Relaxed point defects in BaPtSi2 (Pmmn)

Each is one defect in a periodic cell, named by the atoms that it adds and removes. Nearby atoms may have rearranged, and its site needn't be the most stable one. Unless it was free, the lattice is the bulk crystal's, which may come from another functional.

One interstitial Br atom (Ba16BrPt16Si32), relaxed in r2SCAN with the lattice free:
65
Lattice="-8.2817 -6.7638 -6.5534 -8.2817 6.8092 -6.5996 -16.5634 0.0907 -26.306" pbc="T T T"
Si -30.106 -0.318 -36.985
Si -27.985 -3.629 -35.252
Si -27.961 0.43 -35.284
Si -28 3.115 -35.221
Ba -25.893 -1.631 -33.649
Ba -25.893 5.232 -33.519
Ba -23.835 -4.968 -32.057
Si -25.893 -0.312 -30.496
Pt -23.81 -1.648 -30.137
Pt -23.862 5.145 -30.133
Pt -21.748 -5.025 -29.056
Pt -21.763 1.77 -29.047
Si -23.819 -3.663 -28.71
Si -23.81 0.373 -28.741
Si -23.855 3.102 -28.737
Si -19.668 0.475 -28.625
Ba -21.782 5.156 -27.082
Ba -21.75 -1.678 -27.048
Ba -23.496 1.478 -25.627
Ba -19.685 -5.061 -25.497
Ba -19.669 1.796 -25.503
Si -17.611 -3.059 -23.908
Si -17.611 -0.269 -23.896
Si -17.611 3.8 -23.925
Si -21.68 -0.364 -23.832
Pt -19.694 5.116 -23.584
Pt -19.642 -1.664 -23.534
Pt -17.611 -5.097 -22.504
Pt -17.611 1.779 -22.515
Si -19.713 0.439 -22.158
Si -15.509 0.439 -22.158
Si -19.685 3.101 -22.157
Si -19.649 -3.707 -22.137
Ba -17.611 -1.33 -20.715
Ba -17.611 5.129 -20.528
Br -17.611 -3.664 -19.026
Ba -15.537 1.743 -18.93
Si -13.516 -3.007 -17.294
Si -17.611 -0.262 -17.273
Si -13.483 -0.32 -17.292
Si -13.464 3.746 -17.315
Pt -15.524 5.119 -16.97
Pt -15.54 -1.64 -16.794
Pt -13.475 -5.071 -15.903
Pt -13.459 1.725 -15.893
Si -11.412 0.328 -15.588
Si -15.504 -3.74 -15.468
Si -15.554 0.43 -15.472
Si -15.519 3.09 -15.545
Ba -13.472 -1.723 -13.895
Ba -13.44 5.111 -13.929
Ba -11.726 1.433 -12.474
Ba -11.403 -5.066 -12.331
Si -9.329 -3.012 -10.715
Si -9.329 -0.324 -10.729
Pt -11.417 -1.69 -10.37
Si -9.329 3.871 -10.232
Pt -11.4 5.123 -10.24
Pt -9.329 -5.032 -9.287
Pt -9.329 1.694 -9.19
Si -7.261 0.339 -8.978
Ba -7.255 1.658 -5.79
Si -5.195 3.7 -4.162
Si -5.143 -3.053 -4.141
Si -5.176 -0.365 -4.139
